Relaxed structures from a DFT study of these cases:
- Sn on Ga's site with added H near the interface of amorphous Al2O3 on amorphous InGaZnO4
- Sn on Ga's site near the interface of amorphous Al2O3 on amorphous InGaZnO4

They can include metastable forms and reference structures, such as a clean host or a free molecule. Learned potentials proposed many of the starting structures, and made any amorphous part.

A periodic cell (Al52Ga19In20O158SnZn20, charge +2, net moment 1 μB), relaxed in r2SCAN:
270
Lattice="11 0 0 0 11 0 0 0 25.6374" pbc="T T T"
O 7.576 9.462 0.22
O 0.277 9.886 0.221
Ga 8.305 3.717 0.304
In 2.569 3.924 0.509
Zn 6.952 0.234 0.69
Zn 3.546 0.524 0.697
O 5.7 7.156 0.676
In 9.412 9.059 1.048
Ga 5.687 5.268 1.081
O 8.978 5.292 1.085
In 3.569 7.482 1.095
O 1.383 7.695 1.146
O 5.809 3.199 1.18
In 10.952 6.108 1.183
O 3.834 5.356 1.341
O 9.086 2.622 1.593
Zn 10.986 2.858 1.624
O 3.347 9.785 1.6
O 0.415 0.936 1.718
O 3.062 2.179 1.666
Zn 1.469 9.638 1.825
O 0.948 4.42 2.183
O 5.815 0.258 2.355
O 8.783 10.581 2.433
O 9.633 7.517 2.533
Ga 5.789 2.091 2.578
O 6.401 5.512 2.864
Zn 8.459 5.778 2.954
Ga 10.36 0.276 3.05
O 4.301 7.665 3.093
Ga 2.814 2.003 3.458
Zn 8.857 2.855 3.494
O 0.395 9.711 3.471
In 4.256 9.85 3.502
O 1.043 6.685 3.688
O 7.166 2.066 3.812
O 4.581 2.655 3.906
Zn 4.981 4.659 3.938
Ga 10.742 7.967 3.948
Ga 1.329 4.85 3.969
In 7.348 10.883 4.078
O 2.898 0.344 4.185
O 9.429 4.528 4.208
Zn 2.863 7.092 4.244
In 6.056 7.282 4.261
O 10.143 1.455 4.436
O 1.651 3.001 4.446
O 6.021 9.338 4.453
O 3.221 5.174 4.579
O 7.935 6.808 5.003
Zn 1.566 10.175 5.031
O 2.916 8.806 5.101
Ga 5.686 2.391 5.491
O 6.21 4.173 5.515
O 8.724 10.061 5.458
Zn 0.08 3.024 5.696
O 10.675 8.175 5.749
O 6.487 0.829 5.879
O 0.865 4.953 5.903
In 8.413 4.878 5.979
O 5.075 6.832 6.119
In 9.72 0.606 6.38
In 2.758 4.065 6.382
In 8.665 8.201 6.519
O 4.107 2.409 6.649
Zn 0.351 6.604 6.719
O 0.814 10.81 6.725
O 9.453 2.778 6.766
In 3.862 8.305 6.891
Zn 2.656 0.952 7.103
Zn 5.719 5.312 7.121
O 4.099 10.413 7.244
O 1.415 2.604 7.253
O 9.488 6.295 7.322
O 1.745 7.738 7.634
In 6.401 10.803 7.616
O 7.072 8.788 7.766
O 7.396 4.593 7.85
Ga 0.807 9.351 7.895
O 4.064 4.642 8.049
O 8.484 0.482 8.08
In 8.098 2.628 8.47
O 6.121 1.916 8.603
Ga 4.431 2.65 8.571
O 10.146 9.099 8.678
In 0.366 3.122 8.987
Zn 8.708 5.578 8.973
O 4.226 8.303 8.991
O 3.311 1.169 9.094
Ga 3.896 10.233 9.13
O 1.983 9.797 9.35
O 0.017 1.181 9.63
O 9.49 3.828 9.579
Zn 2.239 7.732 9.636
In 6.342 8.171 9.626
O 5.71 10.441 9.668
Ga 4.307 5.256 9.838
O 5.941 6.08 9.883
In 9.422 10.931 9.908
O 1.856 4.048 10.056
Zn 1.706 0.512 10.208
O 8.357 7.091 10.153
Ga 9.998 7.946 10.211
O 4.525 3.446 10.334
O 0.532 6.992 10.438
Zn 6.182 1.217 10.513
O 8.114 1.5 10.528
O 3.254 6.471 10.786
Ga 2.961 3.059 11.291
O 9.81 9.447 11.33
Zn 7.131 5.81 11.438
In 9.189 2.797 11.733
In 1.274 5.433 11.674
O 5.907 8.663 11.718
O 2.207 1.476 11.758
O 3.375 9.392 11.846
Ga 4.252 7.58 11.966
O 10.94 3.771 12.147
O 5.281 1.243 12.194
O 8.079 4.482 12.328
Zn 4.997 10.372 12.398
O 2.931 4.343 12.567
O 10.16 1.142 12.819
O 5.68 6.422 12.753
Ga 0.978 1.315 13.117
Ga 9.864 9.013 13.134
O 8.526 7.72 13.227
Ga 2.304 9.131 13.357
Zn 4.389 5.02 13.524
O 3.269 7.389 13.522
O 0.583 8.287 13.458
Sn 6.662 8.07 13.621
Ga 5.957 2.061 13.666
O 0.656 5.604 13.723
O 7.813 2.219 13.778
Al 10.988 4.018 13.91
O 1.541 10.78 13.932
O 5.876 3.854 13.979
Al 7.738 4.123 14.037
O 6.194 10.021 14.047
O 1.008 2.659 14.346
Al 0.664 7.005 14.702
O 9.527 9.963 14.651
In 9.293 1.064 14.812
O 9.457 3.935 14.83
O 7.438 5.633 15.052
O 3.127 9.257 15.136
O 5.311 1.414 15.317
O 4.116 5.708 15.42
Al 3.642 7.529 15.379
O 5.694 7.591 15.375
Al 6.163 10.869 15.621
O 10.242 7.242 15.688
Al 1.949 10.453 15.672
O 1.984 6.792 15.806
O 3.066 3.409 15.868
Al 5.812 5.706 15.922
Al 1.386 2.543 16.115
Al 2.48 5.062 16.147
Al 8.678 6.475 16.05
Al 9.831 8.981 16.119
O 7.786 0.294 16.203
O 2.238 1.018 16.312
O 10.52 1.897 16.404
Al 4.602 2.734 16.386
O 0.693 4.277 16.42
O 8.181 8.219 16.367
O 0.488 9.665 16.393
Al 9.827 3.585 16.682
O 5.757 4.076 16.774
O 5.547 9.763 16.839
Al 6.526 8.222 16.995
O 8.076 2.794 17.225
O 8.916 5.144 17.224
O 3.951 7.704 17.33
O 6.63 6.374 17.45
Al 7.281 4.299 17.649
O 2.726 10.186 17.73
Al 7.889 1.135 17.759
O 4.314 1.91 17.905
O 2.581 5.229 17.918
Al 4.197 9.344 17.879
O 1.516 2.521 18.12
Al 0.991 9.586 18.097
Al 2.648 1.063 18.15
Al 2.741 6.904 18.347
O 10.272 3.474 18.541
Al 1.116 4.299 18.496
O 10.146 9.063 18.519
O 1.353 7.946 18.599
O 6.5 0.534 18.677
O 9.318 0.786 18.743
Al 10.877 1.778 18.734
O 6.782 8.502 18.763
O 0.833 0.168 18.89
O 0.093 5.725 18.93
Al 7.203 6.775 19.193
Al 10.67 7.415 19.206
Al 9.433 4.994 19.264
O 7.471 4.717 19.365
O 8.948 6.811 19.423
Al 5.127 1.522 19.461
O 4.566 9.357 19.662
Al 9.474 10.279 19.655
Al 6.397 9.976 19.817
O 3.349 0.915 19.888
O 3.47 6.772 19.952
O 1.833 4.222 20.292
O 5.947 6.382 20.389
O 0.402 1.873 20.523
O 5.964 2.805 20.463
O 8.003 10.185 20.553
Al 0.963 0.161 20.754
Al 6.128 4.614 20.802
Al 4.847 7.766 20.774
O 5.566 0.358 20.896
Al 2.938 5.434 20.942
O 2.116 9.765 20.874
Al 3.794 10.526 20.95
O 9.742 4.623 20.991
O 0.13 7.441 21.007
O 10.47 10.244 21.084
Al 1.318 2.99 21.456
O 6.194 8.78 21.495
O 4.325 4.563 21.627
Al 6.564 1.647 21.827
Al 1.747 8.245 21.828
Al 0.002 5.651 21.856
O 1.738 6.321 21.993
O 3.612 8.181 22.062
O 8.232 2.293 22.246
Al 7.589 9.603 22.17
O 7.151 4.822 22.32
Al 8.789 4.1 22.402
O 2.69 2.411 22.482
O 0.988 0.407 22.567
O 0.535 4.009 22.653
O 3.874 10.908 22.773
Al 4.118 3.356 22.92
Al 10.595 10.197 22.898
O 6.987 0.088 23.048
O 9.06 9.036 23.006
O 5.594 2.396 23.135
O 9.776 5.926 23.106
Al 2.466 0.824 23.318
O 0.769 8.812 23.281
O 5.006 6.378 23.641
Al 6.569 5.727 23.738
Al 4.161 7.864 23.683
Al 9.26 7.429 23.799
Al 5.344 10.796 23.775
Al 8.661 1.65 23.868
O 9.974 0.486 24.185
O 9.313 3.499 24.165
O 7.564 7.135 24.216
Al 0.095 3.912 24.332
O 5.354 9.091 24.283
O 4.035 3.457 24.688
O 2.815 7.991 24.774
O 2.154 0.512 24.979
Al 5.694 2.626 25.029
Al 1.038 8.355 25.032
O 6.696 4.57 25.112
O 5.19 0.793 25.246
O 7.491 1.936 25.188
O 0.987 5.129 25.22
O 10.265 7.633 25.244
Al 6.558 8.197 25.234
O 0.575 2.547 25.327
Al 0.44 0.718 25.492

A periodic cell (Al52Ga19In20O158SnZn20, charge +3), relaxed in r2SCAN:
270
Lattice="11 0 0 0 11 0 0 0 25.6374" pbc="T T T"
O 7.577 9.463 0.24
O 0.276 9.898 0.241
Ga 8.293 3.733 0.279
In 2.584 3.94 0.507
Zn 6.928 0.222 0.687
Zn 3.545 0.525 0.69
O 5.697 7.168 0.654
Ga 5.696 5.282 1.08
O 8.986 5.288 1.109
In 3.576 7.5 1.086
O 1.395 7.708 1.145
In 9.417 9.075 1.057
O 5.841 3.214 1.185
In 10.967 6.128 1.171
O 3.845 5.371 1.352
O 9.109 2.712 1.619
Zn 0.023 2.871 1.635
O 3.352 9.798 1.613
O 0.404 0.953 1.738
O 3.078 2.187 1.659
Zn 1.475 9.64 1.833
O 0.946 4.453 2.19
O 5.824 0.265 2.368
O 9.655 7.521 2.538
O 8.803 10.599 2.458
Ga 5.805 2.098 2.577
O 6.421 5.543 2.861
Zn 8.472 5.798 2.972
Ga 10.377 0.286 3.092
O 4.333 7.681 3.089
Ga 2.848 2.007 3.452
Zn 8.866 2.857 3.524
O 0.412 9.721 3.49
In 4.289 9.872 3.5
O 1.071 6.707 3.712
O 7.178 2.071 3.816
O 4.605 2.674 3.904
Zn 5.002 4.678 3.927
Ga 1.352 4.865 3.97
Ga 10.754 7.977 3.961
In 7.381 10.894 4.109
O 2.933 0.36 4.21
O 9.422 4.529 4.238
Zn 2.896 7.105 4.232
In 6.082 7.306 4.274
O 1.671 3.011 4.409
O 10.137 1.474 4.479
O 6.042 9.36 4.474
O 3.241 5.188 4.571
O 7.972 6.851 5.002
Zn 1.602 10.173 5.031
O 2.954 8.809 5.096
Ga 5.726 2.407 5.484
O 6.239 4.197 5.5
O 8.773 10.072 5.478
Zn 0.129 2.985 5.668
O 10.696 8.164 5.765
O 6.544 0.86 5.905
O 0.88 4.934 5.9
In 8.406 4.949 5.981
O 5.101 6.823 6.119
In 2.791 4.064 6.37
In 9.771 0.584 6.456
O 4.161 2.418 6.642
In 8.701 8.229 6.563
Zn 0.367 6.581 6.718
O 0.844 10.786 6.724
In 3.879 8.284 6.897
O 9.665 2.719 6.969
Zn 2.714 0.936 7.068
Zn 5.727 5.297 7.127
O 1.502 2.575 7.213
O 4.126 10.392 7.246
O 9.501 6.292 7.342
O 1.767 7.711 7.624
In 6.394 10.797 7.621
O 7.423 4.562 7.833
O 7.061 8.777 7.758
Ga 0.82 9.323 7.884
O 4.072 4.648 8.046
O 8.454 0.457 8.106
In 8.094 2.608 8.512
O 6.115 1.911 8.636
Ga 4.426 2.638 8.572
O 10.139 9.074 8.636
In 0.282 3.083 8.843
Zn 8.715 5.553 8.989
O 4.226 8.28 9
O 3.322 1.143 9.079
Ga 3.893 10.213 9.139
O 1.983 9.769 9.343
O 10.993 1.145 9.539
O 9.47 3.825 9.641
Zn 2.233 7.699 9.631
In 6.345 8.161 9.622
O 5.707 10.418 9.679
Ga 4.318 5.254 9.835
O 5.956 6.063 9.871
In 9.401 10.929 9.931
O 1.725 3.99 10.05
Zn 1.682 0.518 10.135
O 8.351 7.084 10.142
Ga 9.995 7.937 10.18
O 4.461 3.443 10.328
O 0.515 6.966 10.407
Zn 6.171 1.195 10.527
O 8.101 1.498 10.552
O 3.241 6.439 10.782
Ga 2.884 3.045 11.254
O 9.806 9.427 11.307
Zn 7.146 5.835 11.438
In 1.175 5.378 11.649
O 2.174 1.44 11.715
O 5.894 8.632 11.72
In 9.177 2.797 11.762
O 3.368 9.371 11.838
Ga 4.231 7.567 11.949
O 5.252 1.223 12.194
O 10.902 3.74 12.293
O 8.063 4.492 12.332
Zn 4.981 10.353 12.402
O 2.889 4.325 12.551
O 5.659 6.4 12.744
O 10.133 1.083 12.782
Ga 0.953 1.25 13.07
Ga 9.842 9.006 13.116
O 8.499 7.716 13.198
Ga 2.293 9.117 13.35
O 0.564 8.294 13.436
Zn 4.359 5.015 13.497
O 3.269 7.381 13.517
Sn 6.643 8.059 13.63
Ga 5.929 2.049 13.657
O 7.788 2.207 13.746
O 0.618 5.629 13.675
O 1.545 10.753 13.929
O 5.854 3.851 13.957
Al 7.723 4.119 14.038
O 6.175 10.011 14.047
Al 0.045 4.03 14.109
O 1.013 2.552 14.316
O 9.506 9.96 14.632
Al 0.638 7.014 14.676
In 9.27 1.06 14.796
O 9.399 3.885 14.838
O 7.419 5.635 15.043
O 3.121 9.239 15.133
O 5.298 1.412 15.317
O 4.096 5.692 15.402
Al 3.625 7.514 15.38
O 5.672 7.579 15.376
Al 6.144 10.862 15.623
O 10.215 7.241 15.662
Al 1.944 10.436 15.678
O 1.962 6.786 15.769
O 3.061 3.399 15.853
Al 5.792 5.698 15.917
Al 1.4 2.526 16.085
O 0.648 4.272 16.077
Al 2.436 5.05 16.105
Al 8.656 6.479 16.052
Al 9.817 8.979 16.098
O 7.77 0.3 16.196
O 2.234 1.004 16.318
O 10.513 1.893 16.398
Al 4.588 2.724 16.395
O 8.164 8.225 16.36
O 0.469 9.659 16.39
Al 9.79 3.576 16.665
O 5.749 4.066 16.763
O 5.526 9.751 16.836
Al 6.512 8.218 16.994
O 8.071 2.796 17.238
O 8.91 5.144 17.215
O 3.926 7.671 17.334
O 6.622 6.365 17.442
Al 7.267 4.303 17.65
O 2.712 10.168 17.716
Al 7.873 1.133 17.758
O 4.295 1.91 17.918
O 2.487 5.212 17.878
Al 4.175 9.317 17.876
O 1.513 2.569 18.073
Al 0.972 9.582 18.099
Al 2.627 1.054 18.154
Al 2.712 6.875 18.362
O 10.303 3.504 18.502
O 10.153 9.082 18.549
O 1.347 7.944 18.599
O 6.483 0.532 18.672
O 9.315 0.801 18.733
Al 10.873 1.786 18.698
Al 1.151 4.285 18.667
O 6.76 8.496 18.76
O 0.85 0.199 18.857
O 0.107 5.728 18.958
Al 9.429 5.017 19.246
Al 7.192 6.774 19.187
Al 10.671 7.437 19.274
O 7.467 4.718 19.363
O 8.938 6.816 19.376
Al 5.11 1.515 19.474
O 4.549 9.346 19.657
Al 9.464 10.299 19.659
Al 6.379 9.976 19.815
O 3.325 0.903 19.898
O 3.459 6.73 19.961
O 1.881 4.221 20.36
O 5.944 6.381 20.39
O 0.426 1.909 20.481
O 5.963 2.803 20.469
O 7.988 10.188 20.54
Al 0.971 0.184 20.735
Al 6.144 4.612 20.812
Al 4.841 7.765 20.761
O 5.556 0.354 20.898
O 2.081 9.754 20.867
O 9.754 4.676 20.972
O 0.105 7.455 21.015
Al 3.764 10.497 20.956
Al 2.954 5.457 21.06
O 10.45 10.328 21.084
Al 1.307 2.979 21.503
O 6.192 8.78 21.488
O 4.369 4.572 21.672
Al 6.582 1.652 21.825
Al 0.037 5.734 21.846
Al 1.683 8.188 21.798
O 3.606 8.202 22.036
O 1.799 6.285 22.127
Al 7.59 9.611 22.161
O 8.25 2.321 22.253
O 7.175 4.836 22.322
Al 8.84 4.147 22.41
O 0.993 0.453 22.549
O 2.694 2.433 22.521
O 0.461 3.985 22.651
O 3.867 10.911 22.776
Al 4.139 3.352 22.94
Al 10.599 10.224 22.883
O 6.999 0.103 23.039
O 9.06 9.061 23.004
O 5.606 2.379 23.148
O 9.777 5.928 23.107
Al 2.467 0.83 23.325
O 0.763 8.841 23.282
O 5.021 6.422 23.647
Al 6.584 5.747 23.727
Al 4.152 7.905 23.662
Al 9.276 7.45 23.781
Al 5.35 10.822 23.758
Al 8.671 1.666 23.868
O 9.987 0.505 24.193
O 9.31 3.518 24.2
O 7.58 7.152 24.212
Al 0.098 3.918 24.342
O 5.365 9.116 24.268
O 4.063 3.469 24.705
O 2.826 8.034 24.779
O 2.146 0.51 24.983
Al 5.705 2.624 25.039
Al 1.045 8.381 25.023
O 6.701 4.598 25.112
O 7.507 1.943 25.207
O 1 5.133 25.224
O 10.27 7.642 25.244
Al 6.563 8.213 25.214
O 5.198 0.796 25.252
O 0.582 2.557 25.344
Al 0.436 0.727 25.5

A periodic cell (Al52Ga19In20O158SnZn20, net moment 1 μB), relaxed in r2SCAN:
270
Lattice="11 0 0 0 11 0 0 0 25.6374" pbc="T T T"
O 7.582 9.488 0.206
O 0.287 9.918 0.221
Ga 8.299 3.766 0.313
In 2.571 3.954 0.496
O 5.7 7.184 0.637
Zn 6.978 0.264 0.703
Zn 3.56 0.548 0.69
In 9.418 9.095 1.046
Ga 5.692 5.301 1.075
O 8.965 5.346 1.082
In 3.576 7.519 1.083
O 1.392 7.726 1.127
O 5.849 3.234 1.166
In 10.952 6.148 1.179
O 3.838 5.391 1.309
O 3.084 2.21 1.641
O 9.09 2.675 1.595
Zn 10.995 2.894 1.643
O 3.345 9.815 1.588
O 0.406 0.969 1.729
Zn 1.466 9.652 1.836
O 0.94 4.476 2.171
O 5.819 0.299 2.343
O 8.779 10.626 2.425
O 9.642 7.555 2.528
Ga 5.792 2.131 2.572
O 6.392 5.559 2.854
Zn 8.442 5.831 2.947
Ga 10.355 0.31 3.075
O 4.291 7.702 3.087
Ga 2.836 2.037 3.44
Zn 8.857 2.892 3.501
O 0.39 9.738 3.483
In 4.265 9.886 3.49
O 1.043 6.723 3.692
O 7.161 2.111 3.81
O 4.588 2.7 3.886
Zn 4.978 4.713 3.968
Ga 1.331 4.88 3.972
Ga 10.728 7.991 3.971
In 7.365 10.935 4.116
O 2.901 0.371 4.157
O 9.369 4.571 4.235
Zn 2.862 7.131 4.271
In 6.03 7.33 4.292
O 1.615 3.016 4.352
O 10.1 1.485 4.464
O 6.022 9.395 4.453
O 3.199 5.202 4.571
O 7.934 6.907 4.984
Zn 1.587 10.201 5.029
O 2.947 8.847 5.125
O 8.768 10.073 5.441
Ga 5.707 2.447 5.496
O 6.165 4.254 5.525
Zn 0.125 2.974 5.661
O 10.665 8.152 5.772
O 6.56 0.905 5.918
O 0.85 4.929 5.898
In 8.287 4.997 5.944
O 5.056 6.835 6.126
In 2.791 4.098 6.411
In 9.762 0.564 6.453
O 4.134 2.372 6.593
In 8.659 8.259 6.571
Zn 0.285 6.553 6.736
O 0.827 10.775 6.729
In 3.867 8.302 6.931
O 9.72 2.649 7.015
Zn 2.72 0.953 7.076
O 1.496 2.559 7.177
Zn 5.661 5.393 7.348
O 4.143 10.415 7.312
O 9.4 6.321 7.368
O 1.738 7.689 7.618
In 6.325 10.855 7.658
O 7.43 4.437 7.779
O 7.022 8.857 7.778
Ga 0.801 9.302 7.877
O 8.414 0.434 8.108
O 4.005 4.537 8.088
In 8.082 2.565 8.497
O 6.058 1.878 8.639
Ga 4.386 2.709 8.554
O 10.1 9.051 8.609
In 0.243 3.069 8.791
Zn 8.561 5.52 8.988
O 4.184 8.334 9.044
O 3.286 1.187 9.102
Ga 3.839 10.236 9.208
O 5.941 6.11 9.255
O 1.93 9.779 9.345
O 10.898 1.172 9.609
O 9.435 3.825 9.641
Zn 2.243 7.618 9.589
In 6.301 8.149 9.604
O 5.614 10.414 9.919
In 9.325 10.906 9.94
O 1.696 3.9 10.019
Zn 1.605 0.539 10.101
Ga 9.992 7.898 10.121
Ga 4.647 5.271 10.24
O 8.318 7.067 10.201
O 4.543 3.396 10.395
O 0.493 6.928 10.402
Zn 6.092 1.362 10.566
O 8.051 1.505 10.576
O 3.197 6.397 10.753
Ga 2.875 2.999 11.197
O 9.832 9.384 11.281
In 1.208 5.327 11.61
O 2.191 1.382 11.703
In 9.231 2.816 11.679
Zn 7.507 6.147 11.804
O 3.4 9.295 11.803
O 5.449 5.911 11.968
Ga 4.244 7.471 11.962
O 5.942 8.489 12.02
Zn 5.031 10.331 12.139
O 5.227 1.219 12.266
O 10.967 3.672 12.258
O 8.114 4.465 12.381
O 2.834 4.226 12.548
O 10.131 1.056 12.796
Ga 0.959 1.26 13.047
O 8.509 7.649 13.123
Ga 9.946 8.965 13.059
Ga 2.354 9.098 13.333
Zn 4.374 4.875 13.399
O 3.317 7.328 13.521
O 0.619 8.26 13.471
Ga 5.931 2.003 13.73
O 0.582 5.606 13.674
O 7.777 2.159 13.83
Sn 6.876 8.428 13.864
O 1.557 10.732 13.899
O 5.873 3.827 14.046
Al 0.057 3.979 14.037
Al 7.759 4.035 14.05
O 6.318 10.273 14.13
O 1.003 2.515 14.347
O 9.442 9.885 14.558
Al 0.637 6.964 14.701
In 9.316 1.048 14.793
O 9.445 3.82 14.848
O 7.455 5.598 15.005
O 3.124 9.209 15.128
Al 3.643 7.477 15.338
O 5.686 7.577 15.279
O 5.339 1.448 15.437
O 4.127 5.664 15.363
Al 1.954 10.429 15.642
O 10.198 7.235 15.687
Al 5.824 5.621 15.837
O 1.983 6.759 15.772
Al 6.214 10.951 15.764
O 3.076 3.38 15.859
Al 1.41 2.504 16.095
O 0.675 4.25 16.146
Al 2.462 5.028 16.102
Al 8.63 6.454 16.066
Al 9.807 8.983 16.069
O 8.088 8.243 16.2
O 7.884 0.251 16.28
O 2.253 0.982 16.32
O 0.451 9.68 16.353
O 10.537 1.855 16.465
Al 4.59 2.743 16.451
Al 9.84 3.558 16.666
O 5.754 4.073 16.813
O 5.526 9.732 16.821
Al 6.469 8.181 16.977
O 8.082 2.773 17.246
O 8.918 5.109 17.195
O 3.981 7.647 17.318
O 6.678 6.367 17.366
Al 7.293 4.273 17.655
O 2.717 10.146 17.705
Al 7.921 1.131 17.812
O 2.548 5.197 17.874
Al 4.175 9.301 17.865
O 4.286 1.916 17.96
O 1.539 2.558 18.081
Al 0.972 9.578 18.067
Al 2.628 1.033 18.164
Al 2.733 6.865 18.346
O 10.314 3.492 18.509
O 1.365 7.941 18.543
O 10.156 9.08 18.517
O 6.484 0.516 18.645
Al 1.16 4.294 18.625
Al 10.891 1.781 18.676
O 6.782 8.479 18.72
O 0.862 0.189 18.839
O 9.334 0.808 18.797
O 0.121 5.733 18.866
Al 9.472 5.025 19.222
Al 7.214 6.755 19.162
O 8.952 6.814 19.315
Al 10.7 7.42 19.258
O 7.479 4.722 19.351
Al 5.113 1.488 19.494
O 4.565 9.324 19.636
Al 9.485 10.28 19.666
Al 6.388 9.947 19.804
O 3.329 0.855 19.909
O 3.448 6.742 19.963
O 1.866 4.242 20.345
O 5.941 6.367 20.339
O 0.452 1.902 20.467
O 5.993 2.782 20.457
O 7.998 10.165 20.521
Al 0.986 0.184 20.728
Al 6.147 4.604 20.798
Al 4.849 7.745 20.757
O 2.065 9.734 20.843
O 5.572 0.33 20.884
O 9.781 4.699 20.949
O 0.116 7.459 20.986
Al 3.757 10.434 20.971
Al 2.946 5.464 21.064
O 10.458 10.343 21.086
Al 1.3 2.998 21.484
O 6.218 8.754 21.453
O 4.375 4.555 21.626
Al 6.604 1.642 21.831
Al 0.065 5.776 21.823
Al 1.663 8.164 21.774
O 3.627 8.269 22.009
O 1.836 6.283 22.166
Al 7.592 9.606 22.15
O 8.267 2.336 22.252
O 7.189 4.853 22.298
Al 8.871 4.194 22.395
O 1.014 0.449 22.539
O 2.695 2.451 22.499
O 0.453 3.986 22.645
O 3.873 10.929 22.77
Al 4.144 3.364 22.921
Al 10.613 10.234 22.881
O 6.982 0.093 23.009
O 9.065 9.075 22.997
O 5.612 2.395 23.126
O 9.785 5.942 23.086
Al 2.477 0.853 23.315
O 0.766 8.842 23.271
O 5.025 6.435 23.56
Al 4.151 7.908 23.637
Al 6.579 5.761 23.706
Al 9.281 7.46 23.772
Al 5.352 10.829 23.762
Al 8.718 1.733 23.878
O 10.006 0.536 24.181
O 9.318 3.549 24.197
O 7.579 7.167 24.187
O 5.367 9.119 24.247
Al 0.103 3.948 24.338
O 4.061 3.48 24.683
O 2.833 8.044 24.762
O 2.158 0.546 24.975
Al 5.718 2.646 25.023
Al 1.049 8.39 25.013
O 6.695 4.608 25.086
O 5.203 0.817 25.237
O 7.509 1.957 25.178
O 0.995 5.166 25.214
O 10.271 7.665 25.23
Al 6.567 8.227 25.205
O 0.589 2.585 25.339
Al 0.45 0.752 25.503
